Relaxed structures from a DFT study of interstitial H in amorphous In-Ga-Zn oxide (In:Ga:Zn = 1:3:2)

They can include metastable forms and reference structures, such as a clean host or a free molecule. Learned potentials proposed many of the starting structures, and made any amorphous part.

A periodic cell (Ga36HIn12O96Zn24, charge +1), relaxed in r2SCAN:
169
Lattice="12.7676 0 0 0 12.7676 0 0 0 12.7676" pbc="T T T"
Ga 2.492 5.875 0.035
O 8.774 6.369 0.193
O 3.584 4.407 0.338
O 11.328 0.31 0.353
Ga 8.928 3.934 0.521
Ga 7.203 7.368 0.451
In 12.391 4.346 0.629
O 5.681 6.29 0.59
O 4.283 9.063 0.742
O 7.231 9.349 0.775
Zn 9.44 0.277 0.998
O 0.485 8.458 0.958
O 6.545 0.875 1.137
Ga 2.374 9.15 1.092
Ga 11.745 9.482 1.121
Ga 8.842 10.197 1.082
Ga 12.547 1.358 1.232
O 9.001 2.12 1.325
O 11.587 6.315 1.286
O 10.029 8.804 1.32
O 6.728 3.864 1.437
O 2.54 7.246 1.433
Zn 2.444 12.274 1.585
Ga 5.439 12.32 1.639
O 1.245 5.167 1.721
Zn 4.397 7.008 1.94
Ga 7.297 2.237 2.045
Ga 0.552 6.913 2.048
Zn 5.652 9.553 1.954
O 2.573 2.578 2.124
O 11.922 2.873 2.111
In 9.613 6.677 2.211
O 9.428 4.519 2.298
O 0.813 0.352 2.358
O 7.497 7.054 2.42
O 2.254 10.49 2.37
O 9.034 11.489 2.425
Ga 2.686 4.317 2.601
O 4.027 0.092 2.673
Zn 6.338 5.264 2.66
O 11.879 10.267 2.775
O 4.238 5.291 3.045
O 5.951 11.139 2.968
Ga 10.565 3.409 3.244
O 5.214 8.235 3.326
In 0.774 11.31 3.649
Zn 2.026 1.536 3.661
O 0.261 7.586 3.786
Zn 10.407 11.355 3.797
O 7.096 2.044 3.863
Zn 11.366 8.591 3.922
Zn 7.605 11.042 3.927
Ga 6.853 7.641 4.136
O 10.005 7.216 4.167
O 10.13 1.903 4.257
O 1.888 4.728 4.285
Ga 4.122 12.026 4.348
O 6.61 5.8 4.537
O 11.434 4.418 4.581
O 7.801 9.183 4.56
O 11.931 12.204 4.738
O 2.271 12.525 4.696
Zn 5.407 1.865 4.82
Zn 3.515 5.816 4.758
Ga 8.477 1.407 4.88
O 2.951 7.653 4.859
Ga 4.366 8.779 4.91
Ga 0.414 4.008 5.026
O 8.656 12.285 5.004
O 3.568 2.387 5.055
O 0.7 2.158 5.172
Ga 1.254 8.157 5.237
O 10.665 9.894 5.184
O 3.78 10.432 5.252
O 5.467 0 5.416
Zn 10.078 5.699 5.42
O 0.984 10.007 5.492
In 11.627 1.243 5.652
O 8.717 4.352 5.927
O 5.73 8.013 5.86
Ga 6.957 4.795 6.012
In 9.179 8.773 6.058
O 5.807 3.313 6.331
Zn 2.34 1.207 6.367
Ga 2.343 11.057 6.514
Ga 3.906 3.466 6.555
In 11.919 10.951 6.553
O 8.418 1.591 6.724
O 3.48 5.279 6.655
O 0.491 4.6 6.835
O 9.8 7.029 6.883
O 1.039 7.404 6.932
Ga 8.776 12.221 6.888
O 3.349 12.477 7.133
O 10.592 12.585 7.181
Ga 1.832 5.807 7.282
O 0.786 12.175 7.315
Ga 5.201 12.366 7.298
O 11.277 2.365 7.366
Zn 9.347 3.302 7.435
O 8.851 10.321 7.505
O 6.476 5.707 7.593
Ga 5.808 7.432 7.558
Zn 6.77 2.018 7.686
O 7.152 12.188 7.734
O 2.859 2.617 7.787
O 5.25 10.528 7.911
Ga 12.107 3.846 8.027
O 11.734 9.503 7.999
O 2.368 9.916 8.06
Zn 0.733 8.843 8.322
Ga 7.077 10.396 8.381
O 5.335 1.112 8.457
O 10.476 4.652 8.456
O 7.043 8.476 8.462
O 4.272 7.653 8.562
Zn 10.87 0.924 8.835
Ga 3.996 9.514 8.817
O 7.678 3.311 8.915
In 10.088 6.712 8.872
Zn 10.232 10.041 9.066
Ga 1.207 12.265 9.107
O 1.853 5.611 9.203
Ga 6.956 4.995 9.275
H 1.819 4.657 9.438
In 3.766 1.799 9.555
O 12.654 3.73 9.776
Zn 3.982 6.186 9.828
O 8.233 6.165 9.837
O 12.691 0.797 9.925
O 10.146 11.888 9.928
O 2.832 12.653 9.858
O 9.55 8.479 9.965
O 10.038 2.179 10.093
Ga 7.785 7.978 10.1
O 0.797 8.152 10.175
O 7.427 10.588 10.234
O 0.381 11.02 10.162
O 5.41 4.968 10.262
Zn 10.764 3.996 10.416
Ga 8.285 2.437 10.497
O 11.422 6.279 10.477
Ga 0.507 6.389 10.503
O 4.402 9.849 10.596
Ga 0.625 2.336 10.71
O 2.377 2.791 10.702
O 7.603 0.765 10.846
Ga 8.514 11.941 10.814
Ga 0.601 9.575 11.305
O 3.224 6.863 11.425
In 11.696 12.082 11.357
O 6.565 8.06 11.462
In 3.416 11.505 11.513
O 4.865 2.288 11.619
O 7.775 3.647 11.796
Zn 4.496 8.197 11.784
Zn 6.279 10.127 11.763
Zn 6.057 0.854 11.989
O 0.883 5.44 11.972
Zn 10.52 6.407 12.179
O 11.818 10.14 12.186
In 5.631 4.308 12.319
O 10.543 4.273 12.324
O 2.063 10.087 12.262
O 0.501 2.444 12.593
O 8.969 11.543 12.555
O 5.344 11.736 12.565
O 2.736 0.312 12.697
In 2.938 2.392 12.762

A periodic cell (Ga36HIn12O96Zn24, charge +1), relaxed in HSE06:
169
Lattice="12.7676 0 0 0 12.7676 0 0 0 12.7676" pbc="T T T"
Ga 2.488 5.88 0.021
O 8.796 6.443 0.178
O 11.333 0.32 0.339
O 3.57 4.409 0.328
Ga 7.205 7.372 0.44
Ga 8.999 3.851 0.509
In 12.405 4.351 0.623
O 5.693 6.287 0.586
O 4.281 9.039 0.767
O 7.245 9.341 0.766
Zn 9.453 0.251 1.015
O 0.483 8.464 0.963
O 6.552 0.855 1.147
Ga 2.371 9.153 1.103
Ga 11.758 9.498 1.139
Ga 8.85 10.187 1.081
Ga 12.549 1.365 1.218
O 8.987 2.094 1.337
O 11.59 6.308 1.279
O 10.051 8.82 1.345
O 2.526 7.244 1.418
O 6.638 3.828 1.461
Zn 2.446 12.295 1.602
Ga 5.454 12.302 1.649
O 1.241 5.171 1.711
Zn 4.391 7.022 1.924
Ga 7.276 2.235 2.044
Ga 0.548 6.915 2.041
Zn 5.675 9.533 1.954
O 2.586 2.58 2.111
O 11.902 2.877 2.084
In 9.604 6.669 2.188
O 9.427 4.504 2.262
O 0.802 0.365 2.355
O 7.494 7.047 2.418
O 2.229 10.5 2.365
O 9.057 11.472 2.426
Ga 2.69 4.322 2.573
O 4.043 0.057 2.682
Zn 6.324 5.267 2.655
O 11.899 10.276 2.79
O 5.997 11.12 2.943
O 4.22 5.311 3.034
Ga 10.566 3.413 3.237
O 5.221 8.233 3.336
Zn 2.003 1.563 3.659
In 0.779 11.325 3.657
O 0.267 7.592 3.78
Zn 10.427 11.341 3.802
O 7.097 2.037 3.863
Zn 11.359 8.579 3.918
Zn 7.627 11.021 3.926
O 10.01 7.196 4.132
Ga 6.857 7.633 4.136
O 10.123 1.918 4.262
O 1.875 4.711 4.258
Ga 4.093 12.044 4.376
O 6.615 5.8 4.54
O 11.427 4.422 4.566
O 7.813 9.161 4.583
Zn 3.469 5.826 4.74
O 2.259 12.553 4.688
Zn 5.408 1.871 4.826
O 11.937 12.212 4.751
Ga 8.473 1.401 4.877
O 2.947 7.67 4.864
Ga 4.37 8.784 4.909
Ga 0.403 4.015 5.014
O 8.657 12.286 5.005
O 3.563 2.387 5.062
O 0.671 2.17 5.158
Ga 1.252 8.172 5.231
O 10.678 9.886 5.194
O 3.77 10.434 5.246
O 5.451 0.007 5.422
Zn 10.067 5.712 5.417
O 0.991 10.018 5.495
In 11.615 1.252 5.641
O 5.723 8.017 5.864
O 8.704 4.377 5.954
Ga 6.944 4.803 6.02
In 9.19 8.79 6.074
O 5.793 3.323 6.336
Zn 2.356 1.192 6.361
Ga 2.345 11.032 6.542
Ga 3.891 3.468 6.553
O 3.444 5.27 6.641
In 11.925 10.966 6.553
O 8.406 1.594 6.717
O 0.477 4.604 6.822
O 9.825 7.057 6.883
O 1.031 7.41 6.919
Ga 8.776 12.224 6.884
O 3.355 12.456 7.124
O 10.588 12.589 7.177
Ga 1.809 5.812 7.275
O 0.798 12.154 7.335
Ga 5.204 12.359 7.3
O 11.275 2.362 7.354
Zn 9.343 3.299 7.435
O 8.853 10.329 7.505
O 6.458 5.711 7.599
Ga 5.816 7.444 7.559
Zn 6.758 2.028 7.689
O 7.153 12.182 7.721
O 2.87 2.599 7.786
O 5.257 10.528 7.926
Ga 12.105 3.838 8.014
O 11.75 9.545 8.005
O 2.383 9.892 8.07
Zn 0.73 8.84 8.328
O 10.484 4.654 8.443
Ga 7.084 10.402 8.385
O 5.331 1.102 8.46
O 7.051 8.484 8.46
O 4.298 7.658 8.583
Zn 10.877 0.924 8.836
Ga 4.01 9.512 8.832
O 7.659 3.311 8.931
In 10.072 6.698 8.865
Zn 10.232 10.039 9.065
Ga 1.204 12.263 9.123
O 1.82 5.622 9.193
Ga 6.943 4.995 9.275
H 1.768 4.673 9.424
In 3.76 1.776 9.547
O 12.667 3.707 9.753
Zn 3.998 6.183 9.837
O 8.223 6.165 9.819
O 12.693 0.792 9.933
O 9.548 8.466 9.945
O 10.154 11.889 9.946
O 2.836 12.64 9.862
O 10.024 2.193 10.071
Ga 7.785 7.976 10.097
O 0.774 8.163 10.189
O 7.437 10.601 10.231
O 0.393 11.031 10.194
O 5.422 4.965 10.287
Zn 10.782 3.993 10.4
Ga 8.28 2.437 10.501
O 11.417 6.271 10.458
Ga 0.496 6.402 10.499
O 4.401 9.862 10.606
Ga 0.633 2.33 10.71
O 2.387 2.755 10.705
Ga 8.521 11.946 10.823
O 7.611 0.767 10.857
Ga 0.608 9.582 11.324
O 3.227 6.864 11.419
In 11.699 12.078 11.361
O 6.563 8.07 11.453
In 3.413 11.509 11.525
O 4.872 2.29 11.634
O 7.799 3.627 11.832
Zn 4.484 8.211 11.79
Zn 6.283 10.135 11.753
Zn 6.063 0.854 12.006
O 0.879 5.454 11.964
Zn 10.535 6.41 12.176
O 11.836 10.158 12.208
In 5.628 4.302 12.34
O 10.57 4.266 12.313
O 2.082 10.076 12.264
O 0.498 2.451 12.586
O 8.969 11.533 12.559
O 5.334 11.73 12.574
O 2.74 0.312 12.701
In 2.955 2.386 12.756

A periodic cell (Ga36HIn12O96Zn24, charge +1), relaxed in r2SCAN:
169
Lattice="12.7676 0 0 0 12.7676 0 0 0 12.7676" pbc="T T T"
In 2.969 2.375 0.064
Ga 2.487 5.862 0.055
O 8.786 6.346 0.193
O 11.357 0.331 0.337
O 3.608 4.374 0.267
Ga 8.873 3.969 0.523
Ga 7.226 7.378 0.456
In 12.385 4.359 0.619
O 5.691 6.309 0.612
O 4.286 9.055 0.742
O 7.25 9.357 0.751
Zn 9.485 0.283 1
O 0.492 8.448 0.96
O 6.253 1.088 1.104
Ga 2.38 9.139 1.098
Ga 11.75 9.462 1.138
Ga 8.858 10.203 1.071
Ga 12.57 1.351 1.248
O 8.941 2.096 1.273
O 11.601 6.311 1.294
O 10.03 8.796 1.329
O 6.812 3.933 1.402
O 2.539 7.24 1.459
Zn 2.422 12.238 1.585
Ga 5.416 12.354 1.628
O 1.267 5.152 1.718
Zn 5.665 9.577 1.93
Ga 7.265 2.259 2.021
Zn 4.396 7.032 1.961
O 11.93 2.875 2.087
Ga 0.569 6.908 2.06
O 2.599 2.586 2.165
In 9.63 6.667 2.217
O 9.449 4.508 2.305
O 0.822 0.349 2.38
O 7.522 7.079 2.415
O 2.246 10.469 2.387
O 9.076 11.501 2.405
Zn 6.341 5.296 2.643
O 3.991 0.033 2.69
Ga 2.669 4.321 2.666
O 11.889 10.258 2.786
O 6.042 11.174 2.885
O 4.232 5.297 3.056
Ga 10.592 3.417 3.252
O 5.238 8.268 3.32
Zn 2.018 1.533 3.688
In 0.781 11.29 3.676
O 7.099 2.022 3.838
O 0.266 7.578 3.793
Zn 10.425 11.35 3.805
Zn 11.376 8.581 3.936
Zn 7.637 11.04 3.91
Ga 6.867 7.657 4.133
O 10.153 1.898 4.244
O 10.006 7.213 4.177
O 1.875 4.743 4.317
Ga 4.085 12.036 4.38
O 6.623 5.813 4.519
O 11.447 4.42 4.594
O 7.813 9.194 4.571
O 2.253 12.529 4.734
Zn 5.413 1.864 4.812
Zn 3.511 5.83 4.79
O 2.958 7.668 4.816
O 11.944 12.196 4.754
Ga 8.493 1.405 4.855
Ga 4.376 8.784 4.907
O 8.683 12.282 4.986
O 3.568 2.376 5.058
Ga 0.417 4.015 5.082
O 0.702 2.161 5.189
O 10.677 9.887 5.194
Ga 1.263 8.135 5.253
O 3.785 10.433 5.27
Zn 10.091 5.695 5.432
O 5.465 12.761 5.402
O 0.997 9.995 5.511
In 11.634 1.236 5.667
O 8.72 4.348 5.913
O 5.732 8.009 5.858
Ga 6.963 4.805 5.995
In 9.193 8.754 6.061
O 5.811 3.317 6.302
Zn 2.354 1.185 6.387
Ga 3.907 3.474 6.547
In 11.933 10.933 6.569
Ga 2.346 11.036 6.55
O 8.432 1.586 6.7
O 3.468 5.27 6.665
O 0.489 4.592 6.879
O 9.827 7.021 6.895
O 1.054 7.389 6.932
Ga 8.797 12.197 6.868
O 3.368 12.454 7.161
O 10.602 12.575 7.179
O 0.795 12.172 7.332
Ga 5.228 12.335 7.277
O 11.284 2.355 7.383
Zn 9.352 3.301 7.422
Ga 1.836 5.789 7.405
O 8.879 10.302 7.507
Zn 6.781 2.03 7.638
O 6.477 5.708 7.573
Ga 5.803 7.43 7.562
O 7.171 12.149 7.692
O 2.906 2.582 7.792
O 5.263 10.51 7.919
O 11.759 9.501 8.026
Ga 12.113 3.834 8.067
O 2.364 9.923 8.108
O 5.39 1.074 8.425
Zn 0.747 8.783 8.353
Ga 7.096 10.375 8.373
O 10.465 4.636 8.457
O 7.067 8.46 8.45
O 4.291 7.661 8.583
Zn 10.835 0.914 8.837
Ga 4.005 9.502 8.831
O 7.652 3.311 8.896
In 10.113 6.7 8.886
Zn 10.237 10.016 9.072
Ga 1.196 12.237 9.124
O 1.905 5.644 9.231
Ga 6.926 4.998 9.261
In 3.82 1.753 9.514
O 12.581 3.692 9.835
Zn 3.808 6.14 9.781
O 8.233 6.142 9.826
O 12.659 0.761 9.94
O 10.135 11.879 9.922
O 2.785 12.713 9.914
O 9.556 8.46 9.984
O 10.003 2.165 10.096
Ga 7.791 7.951 10.093
H 2.192 3.766 10.204
O 5.37 5 10.236
O 0.785 8.125 10.211
O 7.426 10.589 10.228
O 0.391 11.007 10.2
Zn 10.696 4.007 10.422
Ga 0.587 6.301 10.426
Ga 8.248 2.435 10.478
O 11.46 6.249 10.471
O 2.287 2.866 10.582
O 4.405 9.854 10.612
O 7.575 0.763 10.848
Ga 0.497 2.289 10.751
Ga 8.502 11.947 10.809
Ga 0.6 9.539 11.328
In 11.67 12.035 11.366
O 4.752 2.244 11.481
O 3.252 6.845 11.473
O 6.579 8.047 11.461
In 3.411 11.499 11.523
O 7.732 3.661 11.76
Zn 4.527 8.167 11.783
Zn 6.277 10.123 11.75
Zn 5.999 0.861 11.935
O 0.896 5.402 11.972
Zn 10.54 6.403 12.161
O 11.807 10.113 12.201
O 10.518 4.258 12.337
In 5.638 4.376 12.276
O 2.048 10.109 12.291
O 8.995 11.556 12.545
O 0.588 2.414 12.608
O 5.35 11.744 12.559
O 2.743 0.32 12.715

A periodic cell (Ga36HIn12O96Zn24, charge +1), relaxed in HSE06:
169
Lattice="12.7676 0 0 0 12.7676 0 0 0 12.7676" pbc="T T T"
Ga 2.484 5.857 0.047
In 2.986 2.368 0.059
O 3.609 4.367 0.249
O 8.801 6.396 0.187
O 11.363 0.34 0.322
Ga 8.901 3.913 0.521
Ga 7.233 7.388 0.45
In 12.39 4.364 0.614
O 5.701 6.317 0.612
O 7.266 9.348 0.742
O 4.282 9.037 0.766
Zn 9.501 0.267 1.009
O 0.489 8.449 0.965
O 6.218 1.099 1.111
Ga 2.375 9.14 1.107
Ga 8.866 10.199 1.071
Ga 12.572 1.359 1.235
Ga 11.761 9.472 1.152
O 8.915 2.076 1.272
O 11.606 6.303 1.292
O 10.046 8.809 1.345
O 6.786 3.927 1.407
O 2.527 7.235 1.447
Zn 2.42 12.256 1.601
Ga 5.426 12.344 1.629
O 1.269 5.151 1.705
Zn 5.685 9.563 1.928
Ga 7.241 2.26 2.018
Zn 4.388 7.046 1.955
O 11.916 2.88 2.065
Ga 0.569 6.906 2.055
O 2.616 2.587 2.156
In 9.624 6.659 2.201
O 9.45 4.497 2.284
O 0.809 0.359 2.377
O 7.522 7.078 2.419
O 2.216 10.475 2.38
O 9.106 11.49 2.405
Ga 2.671 4.321 2.65
Zn 6.339 5.306 2.64
O 4.005 12.755 2.699
O 11.907 10.26 2.799
O 6.107 11.167 2.838
O 4.219 5.308 3.046
Ga 10.597 3.423 3.247
O 5.244 8.272 3.33
Zn 1.993 1.554 3.686
In 0.784 11.299 3.684
O 7.098 2.017 3.835
O 0.276 7.579 3.79
Zn 10.446 11.338 3.809
Zn 11.376 8.57 3.935
Zn 7.66 11.023 3.909
O 10.013 7.198 4.148
Ga 6.87 7.655 4.136
O 10.147 1.912 4.247
O 1.861 4.729 4.295
Ga 4.053 12.052 4.409
O 6.623 5.818 4.525
O 11.443 4.423 4.585
O 7.824 9.177 4.593
O 2.237 12.553 4.724
Zn 5.412 1.866 4.818
Zn 3.476 5.833 4.778
O 2.958 7.677 4.825
O 11.951 12.203 4.767
Ga 8.49 1.403 4.85
Ga 4.377 8.787 4.909
O 8.685 12.287 4.985
O 3.562 2.374 5.069
Ga 0.407 4.021 5.079
O 0.674 2.172 5.178
Ga 1.264 8.143 5.25
O 10.691 9.881 5.203
O 3.772 10.431 5.264
Zn 10.082 5.708 5.431
O 5.451 12.764 5.402
O 1.002 10.001 5.515
In 11.622 1.244 5.657
O 8.706 4.373 5.934
O 5.726 8.017 5.864
Ga 6.95 4.814 6.002
In 9.206 8.771 6.074
O 5.8 3.326 6.303
Zn 2.368 1.173 6.387
Ga 3.897 3.47 6.552
In 11.938 10.947 6.57
Ga 2.345 11.01 6.577
O 8.421 1.591 6.691
O 3.438 5.256 6.653
O 0.479 4.591 6.875
O 9.848 7.048 6.897
O 1.048 7.39 6.923
Ga 8.798 12.2 6.861
O 3.373 12.431 7.144
O 10.599 12.579 7.176
Ga 5.231 12.327 7.276
O 11.282 2.353 7.372
Zn 9.347 3.301 7.419
Ga 1.819 5.791 7.403
O 0.807 12.152 7.352
O 8.882 10.309 7.505
Zn 6.77 2.037 7.638
O 6.459 5.713 7.578
Ga 5.808 7.442 7.564
O 7.172 12.142 7.675
O 2.924 2.562 7.8
O 5.269 10.511 7.933
O 11.774 9.539 8.031
Ga 12.106 3.829 8.059
O 2.378 9.899 8.117
O 5.385 1.063 8.418
O 10.468 4.639 8.444
Zn 0.744 8.779 8.358
Ga 7.103 10.382 8.375
O 7.071 8.469 8.451
O 4.311 7.666 8.599
Zn 10.842 0.916 8.839
Ga 4.019 9.501 8.846
O 7.629 3.313 8.907
In 10.097 6.687 8.881
Zn 10.238 10.014 9.07
Ga 1.194 12.234 9.14
O 1.893 5.659 9.225
Ga 6.912 5 9.261
In 3.824 1.727 9.516
O 12.579 3.672 9.82
Zn 3.804 6.141 9.784
O 8.222 6.144 9.81
O 12.662 0.757 9.95
O 10.143 11.882 9.941
O 2.793 12.694 9.915
O 9.554 8.447 9.964
O 9.984 2.181 10.073
Ga 7.79 7.95 10.089
H 2.197 3.74 10.195
O 0.76 8.128 10.223
O 7.438 10.605 10.223
O 0.401 11.014 10.228
O 5.377 5.004 10.258
Zn 10.704 4.006 10.415
Ga 0.578 6.305 10.425
Ga 8.238 2.439 10.479
O 11.453 6.239 10.455
O 2.286 2.846 10.572
O 4.406 9.863 10.623
Ga 0.501 2.287 10.751
Ga 8.51 11.954 10.818
O 7.581 0.767 10.86
Ga 0.606 9.54 11.342
In 11.676 12.03 11.371
O 4.739 2.223 11.466
O 3.256 6.841 11.476
O 6.582 8.057 11.455
In 3.409 11.499 11.535
Zn 6.282 10.129 11.736
O 7.739 3.654 11.778
Zn 4.52 8.173 11.794
Zn 5.998 0.859 11.942
O 0.889 5.409 11.969
Zn 10.55 6.402 12.161
O 11.825 10.128 12.221
O 10.526 4.253 12.335
In 5.644 4.399 12.291
O 2.066 10.094 12.289
O 0.59 2.42 12.603
O 8.988 11.553 12.55
O 5.344 11.739 12.563
O 2.746 0.319 12.719

A periodic cell (Ga36HIn12O96Zn24, charge +1), relaxed in r2SCAN:
169
Lattice="12.7676 0 0 0 12.7676 0 0 0 12.7676" pbc="T T T"
Ga 2.47 5.87 0.035
In 2.899 2.39 0.071
O 8.795 6.377 0.186
O 11.303 0.314 0.364
O 3.581 4.401 0.375
Ga 8.929 3.948 0.52
Ga 7.225 7.375 0.457
In 12.386 4.36 0.635
O 5.707 6.288 0.617
O 4.288 9.04 0.729
O 7.232 9.36 0.77
Zn 9.419 0.286 1.01
O 0.48 8.483 0.961
O 6.569 0.853 1.141
Ga 2.381 9.148 1.094
Ga 11.744 9.506 1.123
Ga 8.838 10.21 1.087
Ga 12.505 1.367 1.255
O 8.993 2.134 1.326
O 11.582 6.329 1.294
O 10.03 8.824 1.326
O 6.68 3.854 1.439
O 2.524 7.25 1.448
Zn 2.421 12.262 1.562
Ga 5.439 12.305 1.618
O 1.238 5.17 1.736
Zn 4.387 7.016 1.932
Zn 5.65 9.54 1.942
Ga 7.288 2.246 2.039
Ga 0.551 6.929 2.038
O 11.911 2.889 2.133
O 2.575 2.587 2.165
In 9.622 6.685 2.214
O 9.409 4.528 2.309
O 0.8 0.354 2.352
O 7.519 7.084 2.415
O 2.265 10.493 2.378
O 9.026 11.495 2.439
O 4.022 0.096 2.627
Ga 2.689 4.338 2.607
Zn 6.33 5.281 2.645
O 11.871 10.289 2.782
O 5.928 11.129 2.963
O 4.233 5.314 3.066
Ga 10.553 3.427 3.259
O 5.228 8.231 3.324
Zn 1.988 1.539 3.665
In 0.773 11.316 3.65
O 0.246 7.607 3.77
Zn 10.405 11.359 3.817
O 7.095 2.031 3.858
Zn 11.353 8.604 3.922
Zn 7.591 11.042 3.922
Ga 6.869 7.645 4.136
O 9.993 7.228 4.179
O 10.131 1.903 4.258
O 1.886 4.714 4.29
Ga 4.117 11.992 4.277
O 6.656 5.801 4.513
O 11.43 4.419 4.603
O 7.791 9.197 4.59
O 2.289 12.534 4.669
Zn 5.39 1.861 4.779
Zn 3.465 5.85 4.764
O 2.931 7.686 4.83
O 11.937 12.216 4.755
Ga 8.481 1.389 4.863
Ga 4.377 8.764 4.906
Ga 0.414 4.015 5.049
O 8.655 12.272 5.013
O 3.56 2.373 5.068
O 0.707 2.156 5.189
Ga 1.232 8.171 5.224
O 10.679 9.903 5.208
O 3.811 10.429 5.245
O 5.493 12.736 5.328
Zn 10.087 5.71 5.437
O 0.998 10.033 5.492
In 11.626 1.257 5.663
O 8.725 4.341 5.925
O 5.722 7.974 5.86
Ga 6.971 4.806 5.996
In 9.188 8.776 6.068
Zn 2.352 1.133 6.339
O 5.806 3.32 6.288
Ga 3.889 3.526 6.505
Ga 2.368 11.01 6.531
In 11.949 10.971 6.571
O 8.445 1.573 6.716
O 3.438 5.297 6.652
O 0.514 4.577 6.85
O 9.813 7.038 6.897
O 0.973 7.418 6.886
Ga 8.786 12.216 6.897
Ga 5.264 12.182 7.138
O 3.427 12.415 7.096
O 10.6 12.592 7.195
O 0.851 12.215 7.325
O 11.299 2.369 7.384
Zn 9.383 3.302 7.422
Ga 1.796 5.846 7.366
O 8.865 10.334 7.524
Zn 6.809 2.075 7.6
O 6.47 5.688 7.579
Ga 5.808 7.417 7.57
H 4.485 1.532 7.732
O 7.123 12.172 7.716
O 3.111 2.475 7.8
O 5.29 10.427 7.872
O 11.775 9.564 8.042
Ga 12.133 3.858 8.056
O 2.386 9.877 8.06
O 5.25 1.151 8.249
O 10.473 4.646 8.436
Zn 0.742 8.782 8.351
Ga 7.11 10.355 8.394
O 7.09 8.44 8.45
O 4.311 7.624 8.608
Zn 10.878 0.942 8.849
Ga 4.007 9.459 8.822
O 7.618 3.293 8.918
In 10.096 6.694 8.884
Zn 10.253 10.029 9.099
Ga 1.236 12.316 9.129
O 1.866 5.777 9.172
Ga 6.899 4.988 9.277
In 3.786 1.861 9.765
O 12.607 3.743 9.815
Zn 3.757 6.06 9.773
O 8.219 6.124 9.833
O 2.897 12.692 9.844
O 12.71 0.832 9.934
O 10.164 11.894 9.949
O 9.551 8.462 9.976
O 10.011 2.192 10.087
Ga 7.792 7.933 10.103
O 5.344 4.945 10.249
O 0.734 8.151 10.211
O 7.432 10.6 10.232
O 0.457 11.074 10.216
Zn 10.736 4.019 10.423
Ga 0.568 6.306 10.41
Ga 8.263 2.446 10.495
O 11.438 6.247 10.463
O 4.417 9.852 10.587
Ga 0.606 2.389 10.744
O 7.568 0.761 10.78
O 2.352 2.814 10.817
Ga 8.523 11.952 10.814
Ga 0.597 9.57 11.318
In 11.73 12.109 11.365
O 3.269 6.825 11.461
O 6.581 8.054 11.467
In 3.411 11.492 11.502
O 4.878 2.256 11.609
O 7.754 3.644 11.808
Zn 4.517 8.169 11.754
Zn 6.288 10.118 11.758
Zn 6.089 0.83 12.008
O 0.851 5.476 11.995
Zn 10.558 6.421 12.17
O 11.814 10.17 12.189
O 10.536 4.272 12.337
In 5.61 4.35 12.315
O 2.065 10.094 12.276
O 0.472 2.445 12.63
O 8.921 11.568 12.568
O 5.345 11.73 12.552
O 2.741 0.312 12.685
